Relaxed structures from a DFT study of the fcc Rh(111) / 7 atomic planes of Ta-terminated WC-type TaN(0001) / fcc Rh(111) junction

They can include metastable forms and reference structures, such as a clean host or a free molecule. Learned potentials proposed many of the starting structures, and made any amorphous part.

The stack (N39Rh160Ta52), relaxed in r2SCAN under constraints:
251
Lattice="10.696 0 0 -5.348 9.263 0 0 0 44" pbc="T T F"
Rh 0 1.544 6.5
Rh 2.674 1.544 6.5
Rh 5.348 1.544 6.5
Rh 8.022 1.544 6.5
Rh -1.337 3.86 6.5
Rh 1.337 3.86 6.5
Rh 4.011 3.86 6.5
Rh 6.685 3.86 6.5
Rh -2.674 6.175 6.5
Rh 0 6.175 6.5
Rh 2.674 6.175 6.5
Rh 5.348 6.175 6.5
Rh -4.011 8.491 6.5
Rh -1.337 8.491 6.5
Rh 1.337 8.491 6.5
Rh 4.011 8.491 6.5
Rh 1.337 0.772 8.701
Rh 4.011 0.772 8.701
Rh 6.685 0.772 8.701
Rh 9.359 0.772 8.701
Rh 0 3.088 8.701
Rh 2.674 3.088 8.701
Rh 5.348 3.088 8.701
Rh 8.022 3.088 8.701
Rh -1.337 5.403 8.701
Rh 1.337 5.403 8.701
Rh 4.011 5.403 8.701
Rh 6.685 5.403 8.701
Rh -2.674 7.719 8.701
Rh 0 7.719 8.701
Rh 2.674 7.719 8.701
Rh 5.348 7.719 8.701
Rh 2.656 0.005 10.879
Rh 5.327 0.006 10.869
Rh 8.014 -0.001 10.877
Rh 10.694 0 10.889
Rh 1.338 2.322 10.877
Rh 4.003 2.324 10.878
Rh 6.679 2.305 10.877
Rh 9.36 2.3 10.879
Rh 0.005 4.624 10.856
Rh 2.688 4.645 10.869
Rh 5.357 4.632 10.878
Rh 8.024 4.61 10.868
Rh -1.348 6.945 10.855
Rh 6.686 6.941 10.877
Rh 1.338 6.956 10.855
Rh 4.022 6.958 10.879
Rh -0.002 6.176 12.991
Rh 0.011 1.546 13.1
Rh 7.986 1.521 13.092
Rh 2.67 1.586 13.093
Rh 5.313 1.559 13.094
Rh -1.332 3.804 13.055
Rh 6.689 3.822 13.094
Rh 1.371 3.9 13.059
Rh 4.04 3.883 13.094
Rh -2.659 6.125 13.059
Rh 2.717 6.211 13.055
Rh 5.384 6.157 13.092
Rh -4.017 8.48 13.1
Rh -1.39 8.513 13.055
Rh 1.283 8.503 13.059
Rh 4.003 8.503 13.101
Rh -1.246 5.322 15.184
Rh 1.362 5.524 15.184
Rh -0.117 7.682 15.185
Rh 0.129 3.084 15.327
Rh -2.742 7.612 15.326
Rh 2.614 7.834 15.327
Rh 1.309 0.739 15.378
Rh 6.519 0.719 15.401
Rh 3.874 0.788 15.383
Rh 9.404 0.767 15.379
Rh 8.079 2.963 15.384
Rh 2.711 3.261 15.401
Rh 6.814 5.288 15.4
Rh 4.091 5.519 15.384
Rh 5.333 7.764 15.379
Rh 5.348 3.089 15.46
Ta 0 0.003 17.593
Ta 7.845 0.753 17.579
Ta 4.993 1.448 17.605
Ta 2.075 2.099 17.578
Ta -0.889 2.877 17.578
Ta 6.949 3.604 17.605
Ta 4.105 4.22 17.606
Ta 1.219 4.907 17.566
Ta -1.71 5.761 17.564
Ta 6.125 6.421 17.578
Ta 3.306 7.059 17.578
Ta 0.494 7.869 17.565
Ta -2.415 8.601 17.574
N 0.403 1.668 19.044
N -0.434 4.521 19.032
N 1.654 6.629 19.033
N -1.214 7.384 19.029
N -4.107 8.084 19.042
N 3.705 8.782 19.045
N 6.194 0.25 19.066
N 3.309 0.966 19.069
N 8.21 2.387 19.072
N 5.349 3.091 19.092
N 2.466 3.78 19.067
N 7.388 5.242 19.065
N 4.527 5.92 19.072
Ta 0 0.003 20.469
Ta 7.821 0.714 20.474
Ta 4.943 1.429 20.482
Ta 2.054 2.139 20.473
Ta -0.827 2.855 20.469
Ta 6.994 3.571 20.484
Ta 4.112 4.275 20.485
Ta 1.23 4.986 20.46
Ta -1.644 5.71 20.455
Ta 6.172 6.42 20.47
Ta 3.292 7.121 20.469
Ta 0.419 7.839 20.456
Ta -2.462 8.558 20.462
N 6.178 0.242 21.911
N 3.292 0.953 21.91
N 0.409 1.663 21.912
N 8.232 2.38 21.919
N 5.351 3.093 21.926
N 2.465 3.799 21.916
N -0.409 4.514 21.902
N 7.408 5.234 21.91
N 4.523 5.942 21.917
N 1.647 6.65 21.902
N -1.23 7.367 21.893
N -4.116 8.08 21.905
N 3.702 8.79 21.913
Ta 1.237 4.987 23.346
Ta -1.639 5.704 23.335
Ta 0.412 7.844 23.335
Ta -2.469 8.551 23.336
Ta 10.691 -0.001 23.358
Ta 7.818 0.722 23.361
Ta 4.94 1.432 23.355
Ta 2.058 2.133 23.354
Ta -0.816 2.851 23.358
Ta 7.001 3.571 23.359
Ta 4.114 4.278 23.36
Ta 6.168 6.416 23.351
Ta 3.286 7.131 23.353
N 1.627 6.662 24.748
N -1.233 7.366 24.727
N 6.156 0.254 24.756
N 3.294 0.932 24.751
N 0.419 1.641 24.786
N 8.248 2.397 24.788
N 5.357 3.097 24.783
N 2.469 3.794 24.779
N -0.389 4.524 24.752
N 7.424 5.241 24.751
N 4.517 5.945 24.78
N -4.116 8.057 24.754
N 3.68 8.797 24.786
Ta 4.892 1.433 26.245
Ta 2.071 2.071 26.243
Ta 7.049 3.613 26.247
Ta 4.113 4.279 26.231
Ta 1.261 5.028 26.241
Ta -1.589 5.723 26.214
Ta 6.19 6.374 26.243
Ta 3.224 7.153 26.243
Ta 0.367 7.879 26.215
Ta -2.478 8.495 26.215
Ta 7.754 0.774 26.255
Ta -0.74 2.881 26.252
Ta 5.333 9.182 26.253
Rh 5.576 0.298 28.421
Rh 2.852 0.53 28.437
Rh 4.094 2.774 28.443
Rh -0.067 4.992 28.418
Rh 2.818 5.041 28.442
Rh 5.42 5.013 28.444
Rh -2.712 5.063 28.436
Rh 1.493 7.236 28.436
Rh -1.237 7.362 28.36
Rh -3.874 7.536 28.421
Rh 6.714 2.622 28.493
Rh 1.376 2.844 28.493
Rh 4.24 7.358 28.494
Rh 8.211 0.331 28.636
Rh 0.124 0.535 28.636
Rh -1.357 2.693 28.631
Rh 4.146 1.168 30.729
Rh 2.764 3.513 30.72
Rh 5.441 3.491 30.721
Rh -1.273 5.833 30.726
Rh 1.4 5.794 30.729
Rh 4.122 5.82 30.721
Rh 6.78 5.86 30.728
Rh 0.103 8.096 30.727
Rh -2.546 8.156 30.727
Rh 6.8 1.135 30.761
Rh 1.479 1.221 30.766
Rh 9.456 1.187 30.828
Rh 0.044 3.513 30.76
Rh 8.068 3.524 30.764
Rh 2.778 8.078 30.766
Rh 5.481 8.174 30.762
Rh 2.784 1.968 32.942
Rh 5.448 1.952 32.944
Rh 1.428 4.273 32.944
Rh 4.108 4.274 32.932
Rh 6.766 4.279 32.942
Rh -2.583 6.598 32.943
Rh 0.093 6.579 32.943
Rh 2.774 6.573 32.942
Rh 5.448 6.596 32.944
Rh -1.229 8.906 32.943
Rh 0.1 1.966 32.965
Rh 8.11 1.956 32.965
Rh -1.26 4.279 32.951
Rh -3.898 8.919 32.951
Rh 1.438 8.884 32.953
Rh 4.115 8.898 32.965
Rh 0.099 0.414 35.12
Rh 2.773 0.414 35.12
Rh 5.447 0.414 35.12
Rh 8.121 0.414 35.12
Rh -1.238 2.73 35.12
Rh 1.436 2.73 35.12
Rh 4.11 2.73 35.12
Rh 6.784 2.73 35.12
Rh -2.575 5.046 35.12
Rh 0.099 5.046 35.12
Rh 2.773 5.046 35.12
Rh 5.447 5.046 35.12
Rh -3.912 7.361 35.12
Rh -1.238 7.361 35.12
Rh 1.436 7.361 35.12
Rh 4.11 7.361 35.12
Rh 1.436 1.186 37.321
Rh 4.11 1.186 37.321
Rh 6.784 1.186 37.321
Rh 9.458 1.186 37.321
Rh 0.099 3.502 37.321
Rh 2.773 3.502 37.321
Rh 5.447 3.502 37.321
Rh 8.121 3.502 37.321
Rh -1.238 5.818 37.321
Rh 1.436 5.818 37.321
Rh 4.11 5.818 37.321
Rh 6.784 5.818 37.321
Rh -2.575 8.133 37.321
Rh 0.099 8.133 37.321
Rh 2.773 8.133 37.321
Rh 5.447 8.133 37.321

The stack (N39Rh155Ta52), relaxed in r2SCAN under constraints:
246
Lattice="10.696 0 0 -5.348 9.263 0 0 0 44" pbc="T T F"
Rh 1.28 0.917 6.5
Rh 3.954 0.917 6.5
Rh 6.628 0.917 6.5
Rh 9.302 0.917 6.5
Rh -0.057 3.233 6.5
Rh 2.617 3.233 6.5
Rh 5.291 3.233 6.5
Rh 7.965 3.233 6.5
Rh -1.394 5.549 6.5
Rh 1.28 5.549 6.5
Rh 3.954 5.549 6.5
Rh 6.628 5.549 6.5
Rh -2.731 7.865 6.5
Rh -0.057 7.865 6.5
Rh 2.617 7.865 6.5
Rh 5.291 7.865 6.5
Rh -0.057 0.145 8.701
Rh 2.617 0.145 8.701
Rh 5.291 0.145 8.701
Rh 7.965 0.145 8.701
Rh -1.394 2.461 8.701
Rh 1.28 2.461 8.701
Rh 3.954 2.461 8.701
Rh 6.628 2.461 8.701
Rh -2.731 4.777 8.701
Rh -0.057 4.777 8.701
Rh 2.617 4.777 8.701
Rh 5.291 4.777 8.701
Rh -4.068 7.093 8.701
Rh -1.394 7.093 8.701
Rh 1.28 7.093 8.701
Rh 3.954 7.093 8.701
Rh -0.07 1.7 10.846
Rh -4.054 8.642 10.846
Rh 3.949 8.621 10.844
Rh 2.626 1.705 10.871
Rh 5.29 1.691 10.882
Rh 7.943 1.69 10.868
Rh -1.417 4.012 10.884
Rh 1.262 4.005 10.869
Rh 3.953 4.003 10.882
Rh 6.622 4.005 10.883
Rh -2.724 6.334 10.871
Rh -0.059 6.32 10.874
Rh 2.619 6.298 10.883
Rh 5.298 6.305 10.871
Rh -1.379 8.65 10.884
Rh 1.285 8.621 10.868
Rh 1.284 0.944 12.991
Rh 9.276 0.911 12.987
Rh 5.31 7.852 12.992
Rh 6.638 0.862 13.062
Rh 3.949 0.97 13.15
Rh -0.128 3.233 13.059
Rh 5.289 3.232 13.113
Rh 7.916 3.202 13.145
Rh 2.566 3.254 13.065
Rh 1.253 5.517 13.089
Rh 4.006 5.528 13.141
Rh -1.407 5.589 13.092
Rh 6.668 5.585 13.067
Rh 2.652 7.804 13.057
Rh -2.696 7.925 13.063
Rh -0.015 7.853 13.092
Rh -0.064 0.155 14.985
Rh 2.283 0.848 15.437
Rh 8.821 1.803 15.428
Rh 6.197 1.948 15.4
Rh 3.729 3.057 15.403
Rh 0.922 3.555 15.44
Rh -1.865 4.335 15.424
Rh 5.931 4.648 15.405
Rh 2.575 5.714 15.428
Rh -0.047 6.303 15.425
Rh -2.916 6.835 15.44
Rh 4.763 7.021 15.441
Rh 1.838 8.517 15.439
Rh -0.854 8.864 15.428
Ta -0.05 0.118 17.505
Ta 7.727 0.815 17.525
Ta 4.845 1.529 17.496
Ta 2.006 2.3 17.527
Ta -0.818 2.997 17.522
Ta 6.977 3.663 17.493
Ta 4.067 4.441 17.498
Ta 6.154 6.514 17.529
Ta 3.191 7.283 17.526
Ta -2.526 8.612 17.527
Ta 1.18 5.134 17.552
Ta -1.675 5.814 17.554
Ta 0.339 7.945 17.553
N 1.593 0.595 18.983
N 9.412 1.309 18.979
N 6.514 2.015 18.979
N 3.652 2.753 18.982
N 0.781 3.453 19.019
N -2.09 4.151 19
N 5.723 4.862 18.983
N 2.827 5.605 19.003
N -0.052 6.297 19.037
N -2.932 6.998 19.022
N 4.884 7.723 18.984
N 1.995 8.441 19.018
N -0.892 9.136 19.002
Ta -0.052 0.122 20.399
Ta 7.763 0.836 20.404
Ta 4.879 1.548 20.397
Ta 2.006 2.26 20.407
Ta -0.871 2.968 20.409
Ta 6.943 3.68 20.398
Ta 4.066 4.401 20.401
Ta 1.187 5.113 20.423
Ta -1.696 5.817 20.424
Ta 6.119 6.533 20.411
Ta 3.241 7.252 20.411
Ta 0.355 7.961 20.421
Ta -2.527 8.67 20.411
N 1.588 0.595 21.845
N 9.411 1.309 21.843
N 6.528 2.025 21.839
N 3.652 2.735 21.842
N 5.709 4.87 21.845
N 4.886 7.724 21.847
N 2.007 8.437 21.848
N -0.879 9.149 21.847
N 0.773 3.446 21.85
N -2.109 4.159 21.85
N 2.836 5.584 21.851
N -0.05 6.297 21.86
N -2.933 7.008 21.854
Ta -0.058 0.123 23.292
Ta 7.764 0.837 23.283
Ta 4.883 1.546 23.281
Ta 2.001 2.256 23.287
Ta -0.876 2.977 23.289
Ta 6.944 3.688 23.287
Ta 4.065 4.39 23.292
Ta 1.189 5.107 23.294
Ta -1.693 5.826 23.301
Ta 6.119 6.534 23.295
Ta 3.243 7.244 23.291
Ta 0.362 7.96 23.29
Ta -2.525 8.673 23.291
N 1.574 0.591 24.696
N 9.397 1.322 24.692
N 6.528 2.023 24.681
N 3.647 2.717 24.69
N 0.772 3.446 24.686
N -2.105 4.178 24.698
N 5.711 4.865 24.702
N 2.845 5.571 24.698
N -0.033 6.302 24.697
N -2.927 7.016 24.706
N 4.878 7.723 24.704
N 2.008 8.438 24.685
N -0.874 9.147 24.684
Ta 10.583 0.144 26.196
Ta 7.742 0.836 26.163
Ta 4.895 1.527 26.162
Ta 1.976 2.237 26.173
Ta -0.877 3.009 26.175
Ta 6.956 3.682 26.172
Ta 4.073 4.332 26.194
Ta 1.217 5.093 26.176
Ta -1.645 5.864 26.2
Ta 6.12 6.534 26.174
Ta 3.232 7.236 26.174
Ta 0.373 7.981 26.167
Ta -2.526 8.686 26.174
Rh 1.504 0.389 28.225
Rh 9.196 1.571 28.246
Rh 6.387 2.059 28.241
Rh 3.537 2.429 28.244
Rh 0.774 3.446 28.153
Rh -2.251 4.345 28.227
Rh 5.728 4.896 28.246
Rh 3.054 5.608 28.226
Rh 0.281 6.353 28.248
Rh -2.964 7.02 28.248
Rh 4.898 7.683 28.246
Rh 2.113 8.54 28.243
Rh -0.835 9.009 28.241
Rh 7.479 1.102 30.517
Rh 4.797 1.174 30.514
Rh -3.252 5.721 30.544
Rh 4.747 5.8 30.544
Rh -4.533 8.097 30.544
Rh 0.729 8.078 30.515
Rh -0.503 1.097 30.58
Rh 2.149 1.207 30.584
Rh -1.864 3.379 30.584
Rh 3.445 3.527 30.581
Rh 6.135 3.454 30.562
Rh -0.633 5.732 30.581
Rh 2.025 5.769 30.585
Rh -1.916 8.097 30.562
Rh 3.439 8.067 30.563
Rh 0.77 3.453 30.663
Rh 6.127 1.903 32.745
Rh 6.117 6.539 32.748
Rh 2.098 8.847 32.745
Rh -0.57 8.865 32.744
Rh 0.777 1.902 32.779
Rh 3.464 1.925 32.762
Rh 8.796 1.88 32.762
Rh -0.578 4.218 32.778
Rh 2.107 4.233 32.779
Rh 4.789 4.234 32.755
Rh 7.458 4.208 32.757
Rh -1.919 6.541 32.755
Rh 0.743 6.548 32.762
Rh 3.428 6.543 32.756
Rh 4.786 8.841 32.755
Rh -3.231 8.866 32.756
Rh 0.771 0.364 34.927
Rh 3.445 0.364 34.927
Rh 6.119 0.364 34.927
Rh 8.793 0.364 34.927
Rh -0.566 2.68 34.927
Rh 2.108 2.68 34.927
Rh 4.782 2.68 34.927
Rh 7.456 2.68 34.927
Rh -1.903 4.995 34.927
Rh 0.771 4.995 34.927
Rh 3.445 4.995 34.927
Rh 6.119 4.995 34.927
Rh -3.24 7.311 34.927
Rh -0.566 7.311 34.927
Rh 2.108 7.311 34.927
Rh 4.782 7.311 34.927
Rh -0.566 1.136 37.128
Rh 2.108 1.136 37.128
Rh 4.782 1.136 37.128
Rh 7.456 1.136 37.128
Rh -1.903 3.452 37.128
Rh 0.771 3.452 37.128
Rh 3.445 3.452 37.128
Rh 6.119 3.452 37.128
Rh -3.24 5.767 37.128
Rh -0.566 5.767 37.128
Rh 2.108 5.767 37.128
Rh 4.782 5.767 37.128
Rh -4.577 8.083 37.128
Rh -1.903 8.083 37.128
Rh 0.771 8.083 37.128
Rh 3.445 8.083 37.128

The stack (N39Rh155Ta52), relaxed in r2SCAN under constraints:
246
Lattice="10.696 0 0 -5.348 9.263 0 0 0 44" pbc="T T F"
Rh 0 1.544 6.5
Rh 2.674 1.544 6.5
Rh 5.348 1.544 6.5
Rh 8.022 1.544 6.5
Rh -1.337 3.86 6.5
Rh 1.337 3.86 6.5
Rh 4.011 3.86 6.5
Rh 6.685 3.86 6.5
Rh -2.674 6.175 6.5
Rh 0 6.175 6.5
Rh 2.674 6.175 6.5
Rh 5.348 6.175 6.5
Rh -4.011 8.491 6.5
Rh -1.337 8.491 6.5
Rh 1.337 8.491 6.5
Rh 4.011 8.491 6.5
Rh 1.337 0.772 8.701
Rh 4.011 0.772 8.701
Rh 6.685 0.772 8.701
Rh 9.359 0.772 8.701
Rh 0 3.088 8.701
Rh 2.674 3.088 8.701
Rh 5.348 3.088 8.701
Rh 8.022 3.088 8.701
Rh -1.337 5.403 8.701
Rh 1.337 5.403 8.701
Rh 4.011 5.403 8.701
Rh 6.685 5.403 8.701
Rh -2.674 7.719 8.701
Rh 0 7.719 8.701
Rh 2.674 7.719 8.701
Rh 5.348 7.719 8.701
Rh -1.333 2.318 10.845
Rh 8.007 0.011 10.873
Rh 10.691 0.001 10.868
Rh 1.348 2.305 10.865
Rh 4.017 2.314 10.883
Rh 6.683 2.323 10.862
Rh -2.667 4.629 10.874
Rh 0.01 4.616 10.857
Rh 2.683 4.637 10.865
Rh 5.359 4.638 10.88
Rh -1.341 6.938 10.88
Rh 6.681 6.95 10.883
Rh 1.318 6.952 10.878
Rh 3.993 6.958 10.873
Rh -2.668 9.256 10.88
Rh -0.006 9.258 10.878
Rh 0.008 1.538 13.031
Rh 5.343 1.522 13.041
Rh 8.026 1.597 13.021
Rh 1.41 3.826 13.014
Rh 0.003 6.124 13.042
Rh 2.698 1.516 13.108
Rh -1.295 3.853 13.065
Rh 4.078 3.873 13.101
Rh 6.714 3.904 13.103
Rh -2.692 6.184 13.092
Rh 2.637 6.2 13.054
Rh 5.315 6.242 13.067
Rh -1.347 8.444 13.105
Rh -4.031 8.51 13.094
Rh 3.975 8.541 13.064
Rh 1.305 8.51 13.151
Rh -1.24 2.289 15.323
Rh 5.747 2.826 15.297
Rh 2.982 2.983 15.338
Rh 3.544 5.374 15.294
Rh 2.506 7.624 15.295
Rh 5.14 7.963 15.326
Rh 4.221 0.551 15.401
Rh 7.273 0.781 15.355
Rh 1.243 0.997 15.368
Rh 0.619 4.332 15.409
Rh -2.036 4.876 15.403
Rh 6.089 5.374 15.395
Rh -2.889 7.654 15.393
Rh -0.192 7.074 15.455
Ta 8.909 0.335 17.371
Ta 7.976 3.199 17.387
Ta 5.881 1.06 17.475
Ta 3.036 1.719 17.518
Ta 0.208 2.486 17.451
Ta 5.07 3.895 17.474
Ta 2.207 4.598 17.479
Ta -0.629 5.361 17.503
Ta -3.47 6.049 17.521
Ta 4.337 6.714 17.461
Ta 1.384 7.48 17.491
Ta -1.455 8.182 17.517
Ta -4.308 8.857 17.5
N 9.228 1.995 18.879
N 6.329 2.711 18.917
N -2.291 4.835 18.948
N 2.649 6.279 18.936
N 4.708 8.398 18.927
N 1.835 9.133 18.918
N 4.29 0.568 18.988
N 1.41 1.274 18.968
N 3.448 3.416 18.955
N 0.585 4.138 18.96
N 5.536 5.557 18.954
N -0.239 6.992 18.991
N -3.101 7.694 18.995
Ta 8.817 0.334 20.323
Ta 0.174 2.469 20.349
Ta 7.992 3.178 20.329
Ta 5.941 1.048 20.355
Ta 3.053 1.759 20.379
Ta 5.112 3.896 20.358
Ta 2.232 4.611 20.36
Ta -0.646 5.317 20.371
Ta 7.173 6.028 20.379
Ta 4.292 6.746 20.353
Ta 1.417 7.463 20.36
Ta -1.467 8.171 20.389
Ta -4.349 8.881 20.373
N 4.291 0.575 21.81
N 1.407 1.282 21.806
N 9.224 1.99 21.779
N 6.352 2.709 21.788
N 3.47 3.424 21.8
N 0.589 4.128 21.796
N -2.291 4.836 21.799
N 5.527 5.558 21.8
N 2.649 6.274 21.793
N -0.232 6.983 21.807
N -3.115 7.694 21.817
N 4.699 8.409 21.791
N 1.828 9.125 21.787
Ta 8.812 0.329 23.233
Ta 5.934 1.049 23.238
Ta 0.175 2.465 23.236
Ta 7.995 3.176 23.23
Ta 5.12 3.899 23.239
Ta 2.237 4.609 23.235
Ta -0.644 5.316 23.24
Ta 4.295 6.747 23.239
Ta 1.41 7.46 23.235
Ta 3.056 1.763 23.252
Ta 7.177 6.03 23.256
Ta -1.47 8.174 23.255
Ta -4.35 8.882 23.255
N 9.224 1.976 24.638
N 6.351 2.709 24.633
N 3.476 3.439 24.642
N 0.593 4.129 24.632
N -2.278 4.829 24.647
N 2.644 6.273 24.631
N -0.234 6.979 24.639
N 1.806 9.118 24.636
N 4.279 0.583 24.652
N 1.409 1.287 24.658
N 5.543 5.564 24.65
N -3.112 7.694 24.668
N 4.692 8.404 24.653
Ta 8.761 0.292 26.138
Ta 5.906 1.064 26.125
Ta 3.05 1.82 26.147
Ta 0.167 2.468 26.118
Ta 8.002 3.143 26.123
Ta 5.145 3.919 26.127
Ta 2.229 4.628 26.109
Ta -0.617 5.316 26.116
Ta 4.29 6.731 26.121
Ta 1.398 7.44 26.112
Ta -1.462 8.182 26.132
Ta -4.36 8.882 26.14
Ta -3.464 6.009 26.159
Rh 6.352 2.715 28.104
Rh 4.112 0.533 28.178
Rh 1.46 1.284 28.191
Rh 9.401 1.827 28.167
Rh 3.587 3.715 28.202
Rh 0.746 4.082 28.198
Rh -2.073 4.576 28.199
Rh 5.582 5.778 28.181
Rh 2.566 6.373 28.196
Rh -0.341 6.86 28.194
Rh -3.145 7.745 28.204
Rh 4.648 8.406 28.191
Rh 1.51 9.053 28.193
Rh 2.369 0.29 30.499
Rh 5.098 0.307 30.544
Rh 7.75 0.353 30.539
Rh 10.365 0.372 30.509
Rh 0.971 2.646 30.507
Rh 3.667 2.563 30.522
Rh 8.98 2.717 30.54
Rh 2.315 4.913 30.456
Rh 4.959 4.874 30.525
Rh -0.369 4.995 30.46
Rh 7.617 4.979 30.533
Rh 3.686 7.246 30.505
Rh -1.668 7.277 30.515
Rh 1.05 7.277 30.457
Rh 6.306 7.251 30.505
Rh 6.344 2.627 30.612
Rh 1.01 1.089 32.706
Rh 3.676 1.068 32.714
Rh 6.363 1.082 32.735
Rh 9.04 1.107 32.719
Rh -0.337 3.42 32.699
Rh 2.332 3.399 32.692
Rh 4.994 3.394 32.729
Rh 7.675 3.424 32.733
Rh -1.685 5.728 32.694
Rh 0.997 5.723 32.684
Rh 3.661 5.718 32.696
Rh 6.322 5.731 32.715
Rh -3.022 8.032 32.707
Rh -0.333 8.027 32.7
Rh 2.344 8.038 32.695
Rh 5.007 8.049 32.705
Rh -0.338 1.863 34.877
Rh 2.336 1.863 34.877
Rh 5.01 1.863 34.877
Rh 7.684 1.863 34.877
Rh -1.675 4.179 34.877
Rh 0.999 4.179 34.877
Rh 3.673 4.179 34.877
Rh 6.347 4.179 34.877
Rh -3.012 6.494 34.877
Rh -0.338 6.494 34.877
Rh 2.336 6.494 34.877
Rh 5.01 6.494 34.877
Rh -4.349 8.81 34.877
Rh -1.675 8.81 34.877
Rh 0.999 8.81 34.877
Rh 3.673 8.81 34.877
Rh 2.336 0.319 37.078
Rh 5.01 0.319 37.078
Rh 7.684 0.319 37.078
Rh 10.358 0.319 37.078
Rh 0.999 2.635 37.078
Rh 3.673 2.635 37.078
Rh 6.347 2.635 37.078
Rh 9.021 2.635 37.078
Rh -0.338 4.951 37.078
Rh 2.336 4.951 37.078
Rh 5.01 4.951 37.078
Rh 7.684 4.951 37.078
Rh -1.675 7.266 37.078
Rh 0.999 7.266 37.078
Rh 3.673 7.266 37.078
Rh 6.347 7.266 37.078

One of the parted halves (N39Rh80Ta52), relaxed in r2SCAN with the first 32 atoms held:
171
Lattice="10.696 0 0 -5.348 9.263 0 0 0 44" pbc="T T F"
Rh 0 1.544 6.5
Rh 2.674 1.544 6.5
Rh 5.348 1.544 6.5
Rh 8.022 1.544 6.5
Rh -1.337 3.86 6.5
Rh 1.337 3.86 6.5
Rh 4.011 3.86 6.5
Rh 6.685 3.86 6.5
Rh -2.674 6.175 6.5
Rh 0 6.175 6.5
Rh 2.674 6.175 6.5
Rh 5.348 6.175 6.5
Rh -4.011 8.491 6.5
Rh -1.337 8.491 6.5
Rh 1.337 8.491 6.5
Rh 4.011 8.491 6.5
Rh 1.337 0.772 8.701
Rh 4.011 0.772 8.701
Rh 6.685 0.772 8.701
Rh 9.359 0.772 8.701
Rh 0 3.088 8.701
Rh 2.674 3.088 8.701
Rh 5.348 3.088 8.701
Rh 8.022 3.088 8.701
Rh -1.337 5.403 8.701
Rh 1.337 5.403 8.701
Rh 4.011 5.403 8.701
Rh 6.685 5.403 8.701
Rh -2.674 7.719 8.701
Rh 0 7.719 8.701
Rh 2.674 7.719 8.701
Rh 5.348 7.719 8.701
Rh 2.655 0.005 10.879
Rh 5.326 0.005 10.869
Rh 10.693 0 10.889
Rh 1.337 2.322 10.877
Rh 4.002 2.323 10.878
Rh 6.678 2.305 10.878
Rh 9.36 2.299 10.879
Rh 0.004 4.624 10.857
Rh 2.687 4.644 10.87
Rh 5.356 4.631 10.878
Rh 8.024 4.61 10.868
Rh -1.348 6.945 10.855
Rh 6.686 6.94 10.877
Rh 1.338 6.955 10.855
Rh 4.021 6.957 10.879
Rh 2.666 9.262 10.877
Rh -0.001 6.175 12.993
Rh 0.01 1.546 13.1
Rh 7.985 1.52 13.093
Rh 2.668 1.585 13.093
Rh 5.311 1.558 13.094
Rh -1.333 3.804 13.056
Rh 6.687 3.821 13.094
Rh 1.369 3.9 13.061
Rh 4.038 3.881 13.096
Rh -2.659 6.123 13.06
Rh 2.717 6.209 13.056
Rh 5.384 6.156 13.092
Rh -4.018 8.478 13.1
Rh -1.392 8.512 13.055
Rh 1.283 8.502 13.059
Rh 4.003 8.501 13.101
Rh -1.246 5.322 15.187
Rh 1.364 5.525 15.191
Rh -0.116 7.683 15.181
Rh 0.124 3.082 15.329
Rh -2.742 7.608 15.327
Rh 2.614 7.835 15.327
Rh 1.305 0.736 15.377
Rh 6.516 0.718 15.399
Rh 3.87 0.783 15.383
Rh 9.402 0.766 15.38
Rh 8.077 2.962 15.384
Rh 2.707 3.257 15.403
Rh 6.814 5.284 15.402
Rh 4.092 5.514 15.387
Rh 5.331 7.76 15.378
Rh 5.343 3.084 15.461
Ta 7.835 0.736 17.578
Ta 4.984 1.434 17.605
Ta 2.066 2.085 17.577
Ta -0.898 2.862 17.577
Ta 6.94 3.591 17.604
Ta 4.094 4.207 17.605
Ta 1.207 4.892 17.567
Ta -1.723 5.746 17.566
Ta 6.113 6.408 17.578
Ta 3.293 7.043 17.576
Ta 0.482 7.852 17.566
Ta -2.426 8.587 17.577
Ta 5.338 9.252 17.592
N 0.394 1.654 19.043
N -0.446 4.507 19.035
N 1.642 6.613 19.034
N -1.226 7.369 19.034
N -4.116 8.07 19.044
N 3.695 8.766 19.043
N 6.183 0.233 19.066
N 3.299 0.951 19.071
N 8.199 2.372 19.07
N 5.339 3.076 19.092
N 2.455 3.766 19.067
N 7.377 5.228 19.067
N 4.517 5.905 19.071
Ta 7.81 0.697 20.47
Ta 4.932 1.412 20.482
Ta 2.043 2.125 20.47
Ta -0.839 2.841 20.466
Ta 6.982 3.555 20.482
Ta 4.101 4.26 20.483
Ta 1.218 4.972 20.46
Ta -1.656 5.695 20.46
Ta 6.162 6.405 20.471
Ta 3.282 7.106 20.466
Ta 0.408 7.823 20.46
Ta -2.472 8.543 20.466
Ta 5.338 9.251 20.465
N 6.165 0.221 21.914
N 3.281 0.938 21.915
N 0.399 1.651 21.908
N 8.218 2.363 21.915
N 5.338 3.075 21.924
N 2.453 3.786 21.914
N -0.424 4.502 21.906
N 7.397 5.218 21.914
N 4.516 5.926 21.915
N 1.635 6.634 21.906
N -1.241 7.352 21.906
N -4.122 8.065 21.908
N 3.694 8.773 21.908
Ta 1.223 4.975 23.349
Ta -1.655 5.69 23.349
Ta 0.403 7.824 23.349
Ta 5.338 9.251 23.35
Ta 7.808 0.699 23.353
Ta 4.928 1.412 23.358
Ta 2.046 2.125 23.353
Ta -0.834 2.838 23.351
Ta 6.984 3.551 23.358
Ta 4.103 4.262 23.358
Ta 6.161 6.402 23.353
Ta 3.282 7.112 23.351
Ta -2.477 8.539 23.351
N 6.162 0.223 24.756
N 3.281 0.937 24.756
N 0.401 1.65 24.754
N 8.219 2.362 24.756
N 5.338 3.075 24.76
N 2.457 3.788 24.756
N -0.422 4.501 24.753
N 7.396 5.215 24.756
N 4.516 5.926 24.756
N 1.636 6.637 24.753
N -1.243 7.351 24.752
N -4.123 8.064 24.754
N 3.694 8.775 24.754
Ta 7.807 0.699 26.223
Ta 4.927 1.412 26.225
Ta 2.046 2.125 26.223
Ta -0.833 2.838 26.221
Ta 6.984 3.55 26.225
Ta 4.103 4.263 26.225
Ta 1.223 4.975 26.221
Ta -1.655 5.688 26.221
Ta 6.161 6.401 26.223
Ta 3.281 7.113 26.221
Ta 0.401 7.825 26.22
Ta -2.478 8.538 26.221
Ta 5.338 9.25 26.221
